Relaxed point defects in K2HgSiTe4 (I-42m)

Each is one defect in a periodic cell, named by the atoms that it adds and removes. Nearby atoms may have rearranged, and its site needn't be the most stable one. Unless it was free, the lattice is the bulk crystal's, which may come from another functional.

Al in place of one Si atom (AlHg6K12Si5Te24, charge +1), loosely relaxed in r2SCAN+rVV10:
48
Lattice="-8.4913 -8.4913 0 -8.4913 8.4913 0 -4.2457 4.2457 -10.8206" pbc="T T T"
K -16.808 4.234 -10.801
K -8.633 4.244 -10.791
Hg -12.778 4.378 -10.787
Si -16.944 8.413 -10.752
Te -18.384 1.434 -9.46
Te -9.986 1.327 -9.299
Te -7.051 7.045 -9.212
Te -15.531 7.058 -9.113
Te -5.976 2.683 -8.852
Te -13.958 2.72 -8.773
Te -11.266 5.705 -8.734
Te -11.047 -3.296 -8.159
Hg -17.065 0.155 -7.293
K -12.569 -0.098 -7.167
K -16.576 4.084 -7.224
Si -12.631 4.211 -7.191
K -8.638 4.169 -7.186
Al -4.798 4.274 -7.229
K -12.627 8.649 -7.236
Hg -8.536 0.111 -7.14
Te -11.179 -5.198 -5.976
Te -14.07 5.729 -5.729
Te -6.021 5.895 -5.666
Te -11.309 2.802 -5.522
Te -9.95 7.147 -5.251
Te -15.491 1.409 -5.223
Te -9.796 -1.407 -5.082
Te -6.966 1.454 -5.117
Si -16.96 0.016 -3.697
K -8.334 -4.215 -3.621
K -4.262 -0.179 -3.554
K -12.707 0.06 -3.577
Hg -12.871 4.299 -3.575
K -8.564 4.317 -3.618
Hg -13.145 -3.7 -3.541
Si -8.386 0.016 -3.541
Te -9.951 -7.015 -2.242
Te -9.88 1.471 -2.083
Te -15.597 -1.351 -1.967
Te -7.048 -1.43 -1.914
Te -5.571 2.806 -1.699
Te -11.237 -2.853 -1.627
Te -14.119 2.746 -1.487
Te -11.317 5.598 -1.542
Hg -9.179 8.026 -0.296
Si -12.657 -4.309 -0.079
K -8.51 -4.323 -0.058
K -8.466 4.079 -0.028

Al in place of one Si atom (AlHg6K12Si5Te24, charge +3), loosely relaxed in r2SCAN+rVV10:
48
Lattice="-8.4913 -8.4913 0 -8.4913 8.4913 0 -4.2457 4.2457 -10.8206" pbc="T T T"
K -12.84 0.269 -10.819
K -8.717 4.276 -10.803
K -12.725 8.246 -10.767
K -16.582 4.123 -10.704
Hg -12.806 4.344 -10.678
Si -8.489 -0.09 -10.466
Te -11.174 -2.639 -9.427
Te -15.616 -1.36 -9.34
Te -5.732 2.643 -9.224
Te -18.355 1.431 -9.131
Te -9.96 1.449 -9.141
Te -15.505 7.069 -8.944
Al -11.742 11.728 -8.773
Te -14.113 2.76 -8.646
Te -11.248 5.636 -8.641
K -12.547 -0.081 -7.16
K -16.953 4.375 -7.174
K -8.381 4.055 -7.134
Si -12.685 4.193 -7.134
Hg -8.314 8.288 -7.131
K -12.763 8.553 -7.108
Hg -8.588 0.108 -6.994
Te -11.626 -5.12 -6.107
Te -13.694 -3.235 -6.013
Te -14.152 5.689 -5.68
Te -11.315 2.76 -5.511
Te -15.48 1.36 -5.196
Te -9.88 6.999 -5.176
Te -9.89 -1.471 -5.011
Te -7.006 1.409 -5.008
Si -16.92 -0.057 -3.663
Hg -12.606 4.46 -3.662
K -8.214 -4.174 -3.593
K -4.281 -0.193 -3.537
Si -8.456 -0.032 -3.484
K -12.733 0.083 -3.52
K -8.617 4.222 -3.525
Hg -5.274 5.248 -3.285
Te -9.976 -6.897 -2.455
Te -9.918 1.423 -1.999
Te -7.066 -1.416 -1.859
Te -7.134 7.114 -1.922
Te -11.335 -2.82 -1.7
Te -5.692 2.851 -1.665
Te -11.467 5.449 -1.411
Te -14.238 2.566 -1.008
Si -12.733 -4.242 -0.202
Hg -0.921 0.48 -0.082

Al in place of one Si atom (AlHg6K12Si5Te24, charge +2, atomic moments summing to 0.6 μB), loosely relaxed in r2SCAN+rVV10:
48
Lattice="-8.4913 -8.4913 0 -8.4913 8.4913 0 -4.2457 4.2457 -10.8206" pbc="T T T"
K -16.736 4.207 -10.819
Hg -12.861 4.362 -10.751
K -12.705 8.241 -10.816
Si -16.94 8.446 -10.76
Te -9.814 9.814 -9.514
Te -9.895 1.402 -9.257
Te -6.949 6.939 -9.284
Te -15.559 7.065 -9.109
Te -11.481 -3.44 -8.892
Te -5.029 2.994 -8.884
Te -14.09 2.737 -8.722
Te -11.23 5.593 -8.721
K -12.526 -0.079 -7.222
K -8.413 4.038 -7.221
K -16.946 4.19 -7.199
Si -12.65 4.153 -7.168
K -12.677 8.448 -7.2
Hg -8.821 8.819 -7.177
Hg -8.54 0.057 -7.111
Al -12.72 -4.236 -6.67
Te -14.122 5.629 -5.716
Te -14.37 -2.607 -5.627
Te -2.639 2.628 -5.498
Te -11.286 2.787 -5.5
Te -15.468 1.379 -5.291
Te -9.87 6.975 -5.294
Te -9.886 -1.491 -5.109
Te -6.997 1.393 -5.102
Si -8.525 8.522 -3.806
K -8.166 -4.186 -3.65
K -4.306 -0.326 -3.646
K -12.793 0.002 -3.553
Si -8.453 -0.041 -3.569
K -8.494 4.299 -3.557
Hg -12.786 4.292 -3.54
Hg -4.716 4.713 -3.433
Te -10.173 -6.806 -2.681
Te -9.919 1.432 -2.111
Te -7.091 -1.409 -1.917
Te -7.403 7.402 -1.826
Te -11.213 -2.913 -1.646
Te -5.584 2.725 -1.647
Te -14.116 2.763 -1.473
Te -11.25 5.623 -1.465
Hg -0.892 0.845 -0.178
Si -4.082 4.079 -0.11
K -8.446 -4.121 -0.026
K -4.382 -0.053 -0.031

One Si vacancy (Hg8K16Si7Te32), relaxed in r2SCAN+rVV10:
63
Lattice="8.4913 -8.4913 7.2137 16.9827 0 14.4275 -16.9827 16.9827 0" pbc="T T T"
K 0.037 4.111 3.534
K -8.546 12.778 3.614
Te 5.656 -2.814 5.59
Te 2.764 2.783 5.644
Te -2.755 5.601 5.612
Te -5.657 11.361 5.638
K -4.179 8.488 7.115
K -8.492 12.861 7.143
K 4.337 -0.005 7.194
Si 4.186 4.228 7.202
K 0.012 4.31 7.263
Te 5.645 2.805 8.731
Te -2.807 11.336 8.731
Te 10.125 -6.794 8.769
Te 2.785 5.664 8.767
Te -5.666 14.196 8.767
Te 7.072 -1.447 9.234
Te -1.449 7.094 9.23
Te 1.402 1.494 9.359
K 12.627 -8.425 10.727
K 4.245 0.001 10.787
Si 8.48 0.001 10.784
K 12.694 0.052 10.828
Hg 4.25 4.231 10.809
Si -0.003 8.501 10.784
Hg -4.233 12.73 10.809
Te 9.884 -1.448 12.336
Te 7.068 1.442 12.337
Te 1.446 7.096 12.336
Te -1.444 9.912 12.337
Te 11.303 2.834 12.804
Te 2.889 11.245 12.826
Te 14.111 -2.836 12.851
Te 5.706 5.726 12.857
K 0.001 12.669 14.328
Hg 8.492 0.008 14.39
K 12.611 -0.002 14.356
K 8.494 4.152 14.408
Si 4.261 4.303 14.416
Hg -0.01 8.488 14.39
K 4.179 8.477 14.477
Hg 9.019 7.961 14.85
Te 14.203 2.778 15.884
Te 2.806 14.175 15.885
Te 15.283 -1.636 15.983
Te 11.361 5.62 16.018
Te 5.673 11.307 15.968
Te 18.378 -7.044 16.444
Te 9.936 1.417 16.448
Te 6.996 7.087 16.573
Te 17.205 -0.224 17.763
K 16.914 -4.138 17.941
K 12.869 -0.04 17.962
K 8.488 4.244 18.001
Hg 12.809 4.171 17.987
Hg 4.189 12.792 17.966
Si 8.447 8.534 18.115
Te 9.923 7.058 19.545
Te 7.007 9.973 19.602
Te 18.586 -1.606 19.883
Hg 25.449 -8.468 21.635
Si 21.243 -4.262 21.583
Si 12.761 4.219 21.601
